Relaxed structures: amorphous Sb40Ge8Te52

A learned potential made each cell by melting and quenching, and DFT then relaxed it at 0 K.

A cell of the glass, with its volume free (8 Ge, 40 Sb and 52 Te atoms), relaxed in r2SCAN+rVV10:
100
Lattice="15.0546 0 0 0 15.0546 0 0 0 15.0546" pbc="T T T"
Ge 14.172 6.527 0.185
Te 10.348 2.288 0.478
Sb 4.752 2.805 0.454
Te 13.783 14.522 0.842
Sb 13.827 11.495 0.922
Te 10.99 11.272 1.063
Te 2.343 1.36 1.207
Te 7.544 13 1.347
Te 6.167 7.406 1.43
Sb 10.967 14.611 1.396
Te 0.273 4.601 1.523
Te 2.216 9.695 1.619
Sb 5.094 14.56 1.749
Sb 2.683 6.157 1.906
Te 13.455 8.373 1.943
Sb 7.748 2.826 2.271
Te 10.218 6.43 2.263
Ge 7.699 5.597 2.687
Sb 11.468 3.791 2.842
Sb 4.59 10.296 2.923
Te 4.274 4.188 3.123
Te 8.304 9.468 3.6
Sb 14.872 14.803 3.587
Sb 11.001 10.495 3.83
Ge 7.543 12.035 3.826
Te 13.914 12.017 3.842
Te 3.753 12.958 3.757
Te 5.972 1.034 3.956
Sb 0.519 9.204 3.984
Te 12.417 0.923 4.315
Te 1.093 2.738 4.528
Te 9.429 2.954 4.595
Te 1.963 6.771 4.664
Te 13.03 5.249 4.979
Te 9.81 12.806 5.015
Sb 6.882 6.606 5.126
Sb 4.189 8.773 5.424
Ge 5.992 13.385 5.385
Sb 13.825 2.74 6.185
Te 6.336 3.997 6.312
Sb 3.038 1.676 6.418
Te 13.63 8.525 6.405
Te 2.063 10.397 6.45
Te 0.841 13.939 6.66
Te 5.744 11.025 6.834
Sb 12.677 11.151 6.762
Te 8.992 6.942 7.01
Te 8.358 0.271 7.206
Sb 3.622 4.388 7.235
Sb 8.664 10.808 7.395
Sb 11.945 5.709 7.581
Ge 1.01 8.121 7.679
Te 12.096 14.484 8.001
Te 11.013 3.142 8.067
Sb 0.948 1.142 8.332
Te 14.792 4.945 8.355
Te 4.98 14.888 8.518
Sb 14.242 12.706 8.618
Sb 7.959 4.734 8.672
Te 4.227 7.713 8.753
Ge 6.822 1.775 8.971
Sb 8.047 13.169 8.999
Te 11.261 10.563 9.186
Te 2.304 12.237 9.926
Te 3.995 3.796 9.96
Te 15.037 9.04 10.038
Te 7.844 9.271 9.972
Sb 5.072 10.204 9.98
Sb 10.712 13.233 10.106
Sb 13.435 3.347 10.304
Sb 2.818 15 10.305
Sb 5.777 5.967 10.35
Sb 11.545 7.401 10.518
Te 8.47 0.99 11.027
Te 9.667 5.38 11.284
Sb 0.762 6.578 11.29
Ge 13.281 5.703 11.577
Te 14.423 14.656 11.937
Sb 8.777 11.028 12.06
Sb 6.265 12.567 12.114
Sb 11.951 1.042 12.282
Te 0.493 3.062 12.334
Sb 1.396 10.977 12.375
Te 4.152 9.172 12.538
Te 13.676 12.036 12.539
Te 4.863 1.298 12.83
Te 11.463 8.782 13.004
Sb 7.341 14.963 13.372
Sb 2.238 0.295 13.631
Te 10.652 13.931 13.704
Sb 5.887 6.294 13.785
Ge 12.495 5.248 13.857
Te 0.95 7.797 13.851
Sb 10.013 6.393 14.047
Te 7.555 4.061 14.078
Te 3.424 4.856 14.087
Te 7.947 9.378 14.184
Sb 13.343 2.698 14.313
Sb 5.561 10.931 14.407
Te 2.436 12.691 14.555

A cell of the glass, with its volume free (8 Ge, 40 Sb and 52 Te atoms), relaxed in r2SCAN+rVV10:
100
Lattice="15.0645 0 0 0 15.0645 0 0 0 15.0645" pbc="T T T"
Te 7.571 5.408 0.096
Te 10.817 8.257 0.466
Sb 6.365 10.493 0.801
Te 14.964 7.341 0.931
Ge 5.72 7.183 0.964
Te 4.397 1.543 1.254
Te 11.335 2.115 1.465
Sb 12.775 4.606 1.715
Te 1.003 11.278 1.709
Te 12.499 13.177 1.702
Sb 3.974 13.877 1.924
Te 3.726 5.535 2.014
Te 8.375 0.098 2.229
Te 0.872 0.284 2.193
Te 8.829 11.444 2.161
Sb 2.571 8.977 2.303
Ge 2.22 2.758 2.526
Sb 7.142 2.628 2.625
Te 12.625 9.522 3.223
Ge 9.732 3.224 3.28
Te 10.649 5.672 3.288
Te 7.228 7.569 3.292
Te 4.454 10.956 3.346
Ge 14.076 11.84 3.505
Sb 13.477 0.86 3.566
Te 14.339 3.577 3.975
Sb 0.666 6.452 4.507
Te 5.412 14.095 4.464
Sb 6.833 10.051 4.619
Sb 10.39 10.421 4.784
Te 11.153 13.21 5.006
Sb 8.72 14.796 5.025
Te 2.437 8.551 5.085
Te 3.324 2.66 5.17
Sb 6.128 2.007 5.328
Sb 5.093 6.585 5.346
Te 10.658 1.822 5.363
Te 13.561 7.919 5.715
Sb 2.576 14.776 5.713
Te 7.217 4.706 6.01
Te 14.944 0.87 6.349
Te 9.534 7.24 6.71
Te 1.576 11.885 6.744
Sb 11.521 5.237 6.804
Sb 1.147 5.052 7.039
Te 5.859 8.817 6.998
Sb 8.185 11.934 7.176
Sb 14.26 13.293 7.15
Te 12.05 10.499 7.416
Te 3.341 6.543 7.884
Sb 9.626 3.339 7.961
Sb 10.711 12.944 8.136
Te 5.796 13.452 8.131
Te 3.318 0.167 8.374
Te 14.607 7.133 8.364
Ge 10.338 8.764 8.656
Sb 11.792 1.539 8.81
Ge 6.698 5.734 8.891
Te 5.263 3.378 9.054
Te 13.915 3.351 9.089
Sb 8.028 10.022 9.278
Sb 12.341 5.792 9.527
Sb 2.19 12.381 9.696
Te 8.496 0.625 9.949
Te 14.753 13.648 9.941
Te 8.857 4.851 10.379
Sb 1.446 9.534 10.492
Sb 13.564 10.467 10.559
Sb 3.367 4.692 10.764
Te 9.911 11.647 10.798
Te 1.612 2.19 11.009
Sb 11.595 8.421 11.021
Sb 5.701 12.808 10.974
Sb 4.429 9.272 11.303
Sb 10.622 1.899 11.425
Te 5.618 6.737 11.445
Ge 8.198 13.557 11.543
Sb 6.7 2.405 11.568
Te 4.754 0.273 11.744
Te 0.385 6.284 11.869
Sb 14.438 3.632 12.121
Sb 11.621 14.385 12.201
Te 2.052 13.051 12.77
Te 4.44 3.868 13.34
Sb 1.232 10.401 13.275
Te 13.176 11.302 13.274
Te 7.926 9.896 13.42
Sb 9.204 7.051 13.504
Te 11.679 5.074 13.618
Sb 2.599 1.7 13.737
Sb 13.138 7.505 13.703
Te 13.412 0.758 13.813
Te 8.357 1.67 14.044
Te 3.779 9.136 14.029
Sb 9.257 14.09 13.951
Sb 2.069 5.981 14.62
Ge 10.135 10.852 14.857
Te 5.799 13.08 14.929
Sb 14.682 13.503 14.893
Te 0.632 3.488 14.989

A cell of the glass, with its volume free (8 Ge, 40 Sb and 52 Te atoms), relaxed in r2SCAN+rVV10:
100
Lattice="15.0859 0 0 0 15.0859 0 0 0 15.0859" pbc="T T T"
Ge 7.057 2.57 0.134
Te 14.916 3.498 0.531
Sb 11.198 3.869 0.542
Sb 8.708 7.447 0.47
Sb 11.071 9.299 0.606
Sb 3.201 12.498 0.612
Ge 12.697 0.243 0.82
Te 13.23 7.095 0.781
Sb 5.421 9.135 0.936
Te 3.248 1.708 1.353
Ge 0.461 8.464 1.543
Sb 8.646 14.392 1.7
Ge 0.784 1.742 2.202
Te 14.742 14.477 2.232
Sb 9.462 5.321 2.309
Sb 4.479 14.454 2.397
Te 11.602 1.89 2.527
Sb 7.061 3.673 2.541
Te 5.031 6.632 2.64
Te 3.453 10.398 2.555
Sb 6.865 12.378 2.879
Te 8.383 9.947 3.202
Te 14.455 10.277 3.311
Te 0.9 6.609 3.496
Te 11.085 13.269 3.577
Te 7.796 1.289 3.765
Sb 11.388 10.412 3.76
Ge 3.349 3.612 4.052
Te 11.897 7.069 4.165
Te 2.26 13.411 4.214
Ge 7.037 7.141 4.377
Ge 3.254 7.69 4.45
Te 0.723 2.835 4.566
Sb 12.385 4.465 5.294
Sb 14.269 8.238 5.353
Te 6.906 13.28 5.544
Te 4.475 1.606 5.562
Sb 9.823 14.524 5.911
Te 5.819 9.046 6.009
Sb 4.036 12.099 6.018
Sb 13.872 12.771 5.988
Sb 6.217 5.151 6.226
Te 3.39 5.526 6.166
Sb 8.371 10.382 6.216
Sb 1.984 0.569 6.342
Te 9.872 3.591 6.351
Te 1.763 10.13 6.539
Te 12.265 10.494 6.6
Sb 9.311 7.638 7.092
Te 12.435 14.826 7.294
Te 13.695 5.541 7.548
Te 7.591 1.01 8.237
Te 3.418 13.822 8.175
Sb 6.713 7.136 8.259
Te 1.991 2.688 8.392
Sb 0.385 12.195 8.432
Te 10.076 13.129 8.358
Sb 3.047 8.479 8.508
Sb 14.288 2.812 8.685
Sb 5.754 3.151 8.718
Sb 10.475 4.586 8.944
Te 7.634 11.504 8.905
Te 10.723 8.304 9.407
Sb 1.603 5.628 9.593
Te 13.302 11.062 9.942
Te 14.816 14.816 9.888
Te 7.795 4.786 10.054
Te 0.674 8.335 10.053
Te 11.261 2.197 10.246
Te 4.498 10.199 10.228
Sb 6.002 14.262 10.155
Sb 9.557 10.473 10.867
Sb 8.541 1.644 11.036
Te 4.05 5.538 10.991
Te 5.312 1.722 11.281
Sb 0.034 3.818 11.274
Sb 2.132 11.264 11.296
Sb 1.957 0.743 11.38
Te 8.351 14.024 11.884
Te 12.806 5.233 12.027
Sb 14.304 12.788 12.086
Te 3.654 13.591 12.194
Te 7.656 8.856 12.287
Te 11.874 14.169 12.351
Sb 9.547 6.807 12.846
Sb 11.531 8.934 12.887
Sb 14.056 7.519 13.133
Sb 3.422 4.063 13.355
Sb 3.884 8.166 13.697
Sb 13.661 1.639 13.766
Te 1.746 9.97 13.828
Te 6.129 4.652 13.862
Te 0.794 15.002 13.863
Te 9.428 2.219 14.133
Te 5.557 11.705 14.372
Te 2.234 6.163 14.824
Te 13.658 11.434 14.827
Ge 11.736 13.201 14.817
Te 9.478 11.906 14.932
Te 6.284 0.021 15.022

A cell of the glass, with its volume free (8 Ge, 40 Sb and 52 Te atoms), relaxed in r2SCAN+rVV10:
100
Lattice="15.0782 0 0 0 15.0782 0 0 0 15.0782" pbc="T T T"
Te 5.952 6.376 0.261
Te 9.763 2.995 0.492
Sb 13.821 6.256 0.519
Te 2.123 10.62 0.584
Ge 0.756 0.089 0.748
Te 6.362 11.999 0.879
Te 11.078 13.967 1.07
Te 10.974 6.778 1.308
Te 13.486 3.395 1.933
Ge 8.454 1.14 2.015
Sb 9.88 11.262 2.147
Sb 2.482 8.314 2.16
Sb 5.327 8.274 2.214
Sb 3.673 12.309 2.193
Te 6.08 2.384 2.383
Te 2.352 4.175 2.419
Te 14.912 13.369 2.543
Ge 1.191 1.757 2.654
Sb 10.896 4.254 2.703
Te 12.502 10.385 2.86
Sb 12.671 0.033 3.268
Te 14.513 7.271 3.368
Te 8.763 9.007 3.677
Te 3.28 0.44 3.756
Ge 14.998 4.635 3.885
Te 7.688 13.454 3.919
Sb 11.625 7.953 3.991
Sb 4.885 6.321 4.325
Te 9.775 1.614 4.398
Te 2.902 9.903 4.475
Sb 7.67 5.64 4.678
Sb 7.026 10.951 5.158
Te 14.676 1.536 5.32
Sb 1.257 14.264 5.323
Te 12.165 13.345 5.463
Te 6.994 3.075 5.823
Te 12.657 4.63 5.828
Sb 14.867 9.888 5.869
Sb 1.178 7.344 6.142
Sb 9.394 14.255 6.054
Sb 2.564 2.809 6.308
Sb 5.198 8.404 6.293
Ge 5.071 14.773 6.333
Te 4.556 12.166 6.689
Te 7.662 7.016 7.124
Te 12.458 8.882 7.136
Te 8.975 11.252 7.185
Te 4.872 4.162 7.341
Sb 10.212 4.191 7.331
Sb 13.354 0.304 7.637
Te 2.751 0.346 7.773
Sb 13.951 6.383 7.758
Te 0.638 11.477 8.102
Te 7.004 0.01 8.2
Sb 10.722 1.438 8.159
Te 3.138 7.662 8.264
Te 1.187 4.211 8.435
Sb 5.686 10.982 9.022
Sb 7.902 12.727 9.49
Te 11.075 5.875 9.643
Te 14.558 2.315 9.721
Te 7.894 3.958 9.657
Sb 13.622 10.77 9.902
Te 12.106 13.228 9.92
Sb 3.885 2.536 10.255
Sb 8.684 7.56 10.489
Te 15.029 7.636 10.496
Te 3.689 12.316 10.511
Sb 2.227 9.749 10.569
Te 10.24 9.928 10.559
Sb 11.697 1.747 10.85
Sb 6.621 1.782 10.991
Sb 0.29 14.646 11.35
Sb 9.944 3.987 11.648
Te 4.001 5.006 11.617
Sb 1.01 5.025 11.881
Te 0.284 11.661 12.121
Sb 12.658 7.541 12.189
Te 6.531 9.691 12.172
Te 6.271 13.891 12.262
Sb 2.797 0.799 12.385
Ge 11.05 13.008 12.369
Te 9.9 0.289 12.495
Ge 9.085 11.385 12.541
Te 3.908 8.478 12.603
Te 13.078 4.857 13.092
Te 9.267 6.773 13.123
Sb 4.7 11.788 13.333
Te 7.136 3.253 13.367
Sb 13.932 0.241 13.828
Te 1.27 2.731 13.776
Te 1.664 6.601 14.258
Te 13.984 8.861 14.328
Sb 12.909 12.629 14.359
Ge 7.705 8.539 14.521
Te 10.256 10.059 14.622
Sb 3.584 4.469 14.729
Sb 7.645 14.342 14.805
Sb 5.544 1.399 14.912
Te 3.071 14.057 15.016

A cell of the glass, with its volume free (8 Ge, 40 Sb and 52 Te atoms), relaxed in r2SCAN+rVV10:
100
Lattice="15.0431 0 0 0 15.0431 0 0 0 15.0431" pbc="T T T"
Te 2.669 1.313 0.255
Sb 4.403 9.714 0.252
Sb 7.739 4.76 0.443
Te 11.081 7.126 0.394
Te 14.961 8.32 1.005
Te 5.418 12.864 1.058
Te 13.791 14.723 1.063
Sb 8.029 14.609 1.308
Te 14.187 3.868 1.384
Te 10.591 10.795 1.76
Sb 13.96 11.858 1.82
Te 7.098 8.793 1.95
Te 10.398 1.213 2.244
Sb 13.231 6.34 2.316
Ge 5.074 6.572 2.265
Te 1.701 11.852 2.514
Te 2.811 4.741 2.782
Sb 3.314 14.517 2.757
Te 5.362 1.635 3.439
Sb 8.11 3.3 3.46
Te 10.545 4.878 3.453
Sb 5.988 11.511 3.479
Te 3.885 8.651 3.806
Te 8.096 13.423 3.907
Te 11.77 8.675 4.223
Te 1.155 0.589 4.375
Te 13.136 12.718 4.397
Sb 1.735 6.91 4.461
Sb 9.246 7.253 4.596
Sb 10.345 11.119 4.68
Te 6.545 5.346 4.787
Sb 10.606 0.229 4.892
Ge 4.226 3.793 4.91
Te 4.238 13.21 5.198
Te 12.985 1.77 5.32
Sb 0.843 12.952 5.273
Te 13.89 5.661 5.622
Ge 6.102 0.42 5.795
Te 7.903 9.955 5.985
Te 8.726 2.056 6.103
Te 0.422 9.396 6.104
Sb 11.519 4.232 6.309
Sb 5.243 7.823 6.57
Ge 13.186 8.037 6.751
Te 2.986 6.004 6.926
Sb 10.009 6.554 7.347
Te 4.805 2.298 7.543
Te 0.587 3.136 7.577
Te 4.08 10.22 7.57
Te 11.502 10.547 7.72
Sb 2.336 0.739 7.775
Ge 13.783 1.271 7.818
Sb 7.577 13.023 7.801
Sb 10.531 13.232 7.832
Te 14.658 13.883 7.97
Sb 7.72 4.913 8.087
Ge 1.738 8.567 8.407
Sb 9.079 9.036 8.686
Te 4.228 13.511 8.761
Te 6.422 7.141 9.308
Te 8.093 0.354 9.445
Te 11.667 4.251 9.36
Te 14.323 7.449 9.49
Sb 11.995 1.521 9.84
Te 0.962 10.847 9.92
Te 7.552 11.396 10.122
Sb 5.154 0.805 10.253
Sb 14.852 4.783 10.27
Sb 5.002 10.01 10.392
Te 2.274 1.462 10.642
Sb 8.671 3.61 10.56
Sb 12.538 10.886 10.634
Te 11.154 13.347 10.607
Sb 2.658 4.867 10.715
Te 2.958 7.593 11.266
Sb 3.181 12.203 11.292
Te 10.682 8.972 11.46
Te 5.971 3.563 11.719
Sb 0.404 14.51 11.761
Ge 0.7 8.955 11.907
Sb 9.538 5.889 12.048
Sb 8.106 13.968 12.011
Te 13.711 1.686 12.143
Te 5.399 14.317 12.788
Te 13.791 5.52 12.967
Sb 6.928 6.495 13.27
Te 6.309 10.506 13.294
Te 13.577 12.014 13.278
Te 9.21 1.367 13.415
Te 2.503 3.756 13.469
Sb 13.322 8.25 13.588
Te 2.078 10.616 13.7
Sb 11.862 14.154 14
Sb 6.671 2.345 14.163
Sb 10.441 4.521 14.43
Sb 8.312 8.767 14.434
Sb 1.201 14.153 14.562
Te 3.937 7.023 14.827
Ge 0.796 5.43 14.896
Sb 9.569 12.589 14.908

A cell of the glass, with its volume free (8 Ge, 40 Sb and 52 Te atoms), relaxed in r2SCAN+rVV10:
100
Lattice="15.1365 0 0 0 15.1365 0 0 0 15.1365" pbc="T T T"
Te 4.141 0.846 0.129
Sb 13.8 2.618 0.118
Te 7.478 8.658 0.172
Sb 1.067 14.602 0.234
Te 8.971 15.025 0.235
Te 13.991 5.46 0.327
Te 13.599 13.303 0.336
Te 10.403 11.389 0.357
Te 4.218 11.545 0.44
Sb 7.473 11.515 0.443
Ge 0.03 11.025 0.617
Ge 7.832 2.192 0.777
Te 2.461 8.226 0.779
Ge 10.471 8.72 0.849
Te 13.444 8.96 0.836
Sb 9.678 4.192 0.88
Sb 2.438 5.456 1.278
Te 5.232 4.82 1.5
Te 0.555 1.594 2.045
Ge 5.695 13.79 1.984
Sb 4.743 9.477 2.302
Sb 1.885 12.593 2.301
Te 11.416 2.535 2.388
Sb 4.109 2.011 2.688
Sb 13.17 14.738 3.04
Te 6.892 1.388 3.116
Te 7.072 11.58 3.234
Te 10.718 13.258 3.369
Te 10.228 9.124 3.522
Te 9.132 5.49 3.612
Sb 12.008 6.829 3.678
Te 14.644 8.562 3.74
Sb 12.702 10.8 3.741
Te 3.731 14.373 3.812
Te 14.27 4.343 3.969
Te 14.997 12.981 4.387
Te 3.025 6.24 4.529
Te 3.365 10.55 4.543
Sb 10.01 3.116 4.862
Sb 6.5 7.545 5.563
Sb 5.81 4.71 5.673
Ge 0.95 5.093 5.724
Te 12.997 0.807 5.818
Te 2.039 2.759 6.218
Sb 12.486 3.824 6.221
Sb 3.769 8.36 6.326
Sb 11.158 13.641 6.26
Te 0.4 9.04 6.428
Te 9.669 10.975 6.436
Te 8.672 0.043 6.504
Te 11.891 6.732 6.462
Te 12.474 10.519 6.61
Te 5.49 1.261 7.137
Te 8.25 4.532 7.312
Te 3.456 12.908 7.441
Sb 7.139 12.846 7.479
Sb 14.927 6.583 7.755
Sb 4.121 3.623 7.912
Sb 1.188 14.613 8.191
Sb 7.082 7.108 8.375
Te 5.902 9.964 8.804
Te 11.199 2.678 9.11
Sb 13.556 1.051 9.17
Te 2.396 6.39 9.164
Sb 9.213 11.776 9.196
Sb 9.19 0.703 9.272
Te 15.043 3.54 9.329
Te 11.408 13.592 9.308
Sb 5.161 14.36 9.265
Te 9.559 8.259 9.368
Ge 2.67 11.085 9.463
Sb 7.23 2.901 9.651
Te 0.176 12.317 9.681
Te 13.746 8.287 10.093
Te 2.419 0.611 10.415
Sb 11.468 6.363 10.417
Sb 1.896 8.535 10.906
Te 5.373 5.908 11.224
Sb 9.106 4.45 11.331
Te 3.932 12.32 11.515
Sb 5.785 10.143 11.624
Sb 13.803 4.243 11.775
Te 12.091 11.469 11.798
Ge 0.824 13.813 11.909
Te 13.575 0.287 11.98
Te 6.509 0.986 12.024
Te 8.029 12.576 12.134
Sb 8.437 8.416 12.511
Sb 9.187 0.141 12.558
Sb 4.099 7.957 12.701
Sb 13.469 9.223 12.834
Ge 9.845 10.821 12.919
Sb 0.409 2.238 13
Sb 0.261 6.297 13.071
Te 11.038 7.15 13.12
Te 0.772 10.812 13.137
Te 10.452 2.862 13.241
Sb 7.324 5.625 13.228
Te 2.48 4.651 13.649
Sb 5.826 3.059 14.286
